Relaxed structures: Li2BaTiO4

A uniaxial stress strained Li2BaTiO4 along [001]. Positive strain is tensile. Indices refer to the conventional cell of the ordered crystal (I-42m). The atoms and the rest of the lattice relaxed, so that the only stress is the imposed one.

Li2BaTiO4 (I-42m), relaxed in LDA (Quantum ESPRESSO):
{"group": "I-42m", "cell": {"a": 5.347, "c": 7.024}, "sites": [["Ba", "2a", 0, 0, 0], ["Li", "4d", 0, 0.5, 0.25], ["O", "8i", 0.1907, 0.1907, 0.3442], ["Ti", "2b", 0, 0, 0.5]]}

Li2BaTiO4 (I-42m), -0.75% uniaxial strain along [001], relaxed in r2SCAN (our DFT code):
{"group": "I-42m", "cell": {"a": 5.449, "c": 7.131}, "sites": [["Ba", "2a", 0, 0, 0], ["Li", "4d", 0, 0.5, 0.25], ["O", "8i", 0.1897, 0.1897, 0.3465], ["Ti", "2b", 0, 0, 0.5]]}

Li2BaTiO4 (I-42m), -0.75% uniaxial strain along [001], relaxed in PBEsol (our DFT code):
{"group": "I-42m", "cell": {"a": 5.421, "c": 7.058}, "sites": [["Ba", "2a", 0, 0, 0], ["Li", "4d", 0, 0.5, 0.25], ["O", "8i", 0.1906, 0.1906, 0.3456], ["Ti", "2b", 0, 0, 0.5]]}

Li2BaTiO4 (I-42m), -0.75% uniaxial strain along [001], relaxed in LDA (Quantum ESPRESSO):
{"group": "I-42m", "cell": {"a": 5.357, "c": 6.971}, "sites": [["Ba", "2a", 0, 0, 0], ["Li", "4d", 0, 0.5, 0.25], ["O", "8i", 0.1906, 0.1906, 0.3435], ["Ti", "2b", 0, 0, 0.5]]}

Li2BaTiO4 (I-42m), +0.75% uniaxial strain along [001], relaxed in r2SCAN (our DFT code):
{"group": "I-42m", "cell": {"a": 5.43, "c": 7.239}, "sites": [["Ba", "2a", 0, 0, 0], ["Li", "4d", 0, 0.5, 0.25], ["O", "8i", 0.1899, 0.1899, 0.348], ["Ti", "2b", 0, 0, 0.5]]}

Li2BaTiO4 (I-42m), +0.75% uniaxial strain along [001], relaxed in PBEsol (our DFT code):
{"group": "I-42m", "cell": {"a": 5.402, "c": 7.164}, "sites": [["Ba", "2a", 0, 0, 0], ["Li", "4d", 0, 0.5, 0.25], ["O", "8i", 0.1909, 0.1909, 0.3471], ["Ti", "2b", 0, 0, 0.5]]}

Li2BaTiO4 (I-42m), +0.75% uniaxial strain along [001], relaxed in LDA (Quantum ESPRESSO):
{"group": "I-42m", "cell": {"a": 5.337, "c": 7.076}, "sites": [["Ba", "2a", 0, 0, 0], ["Li", "4d", 0, 0.5, 0.25], ["O", "8i", 0.1908, 0.1908, 0.3449], ["Ti", "2b", 0, 0, 0.5]]}

Li2BaTiO4 (I-42m), +1.5% uniaxial strain along [001], relaxed in r2SCAN (our DFT code):
{"group": "I-42m", "cell": {"a": 5.42, "c": 7.293}, "sites": [["Ba", "2a", 0, 0, 0], ["Li", "4d", 0, 0.5, 0.25], ["O", "8i", 0.1901, 0.1901, 0.3488], ["Ti", "2b", 0, 0, 0.5]]}

Li2BaTiO4 (I-42m), +1.5% uniaxial strain along [001], relaxed in PBEsol (our DFT code):
{"group": "I-42m", "cell": {"a": 5.392, "c": 7.218}, "sites": [["Ba", "2a", 0, 0, 0], ["Li", "4d", 0, 0.5, 0.25], ["O", "8i", 0.1911, 0.1911, 0.3479], ["Ti", "2b", 0, 0, 0.5]]}

Li2BaTiO4 (I-42m), +1.5% uniaxial strain along [001], relaxed in LDA (Quantum ESPRESSO):
{"group": "I-42m", "cell": {"a": 5.327, "c": 7.129}, "sites": [["Ba", "2a", 0, 0, 0], ["Li", "4d", 0, 0.5, 0.25], ["O", "8i", 0.1909, 0.1909, 0.3456], ["Ti", "2b", 0, 0, 0.5]]}

Li2BaTiO4 (I-42m), +1.5% uniaxial strain along [001], other dimensions held, relaxed in r2SCAN (our DFT code):
{"group": "I-42m", "cell": {"a": 5.44, "c": 7.293}, "sites": [["Ba", "2a", 0, 0, 0], ["Li", "4d", 0, 0.5, 0.25], ["O", "8i", 0.1898, 0.1898, 0.349], ["Ti", "2b", 0, 0, 0.5]]}

Li2BaTiO4 (I-42m), +1.5% uniaxial strain along [001], other dimensions held, relaxed in PBEsol (our DFT code):
{"group": "I-42m", "cell": {"a": 5.412, "c": 7.218}, "sites": [["Ba", "2a", 0, 0, 0], ["Li", "4d", 0, 0.5, 0.25], ["O", "8i", 0.1908, 0.1908, 0.3482], ["Ti", "2b", 0, 0, 0.5]]}

Li2BaTiO4 (I-42m), +1.5% uniaxial strain along [001], other dimensions held, relaxed in LDA (Quantum ESPRESSO):
{"group": "I-42m", "cell": {"a": 5.347, "c": 7.129}, "sites": [["Ba", "2a", 0, 0, 0], ["Li", "4d", 0, 0.5, 0.25], ["O", "8i", 0.1906, 0.1906, 0.3459], ["Ti", "2b", 0, 0, 0.5]]}
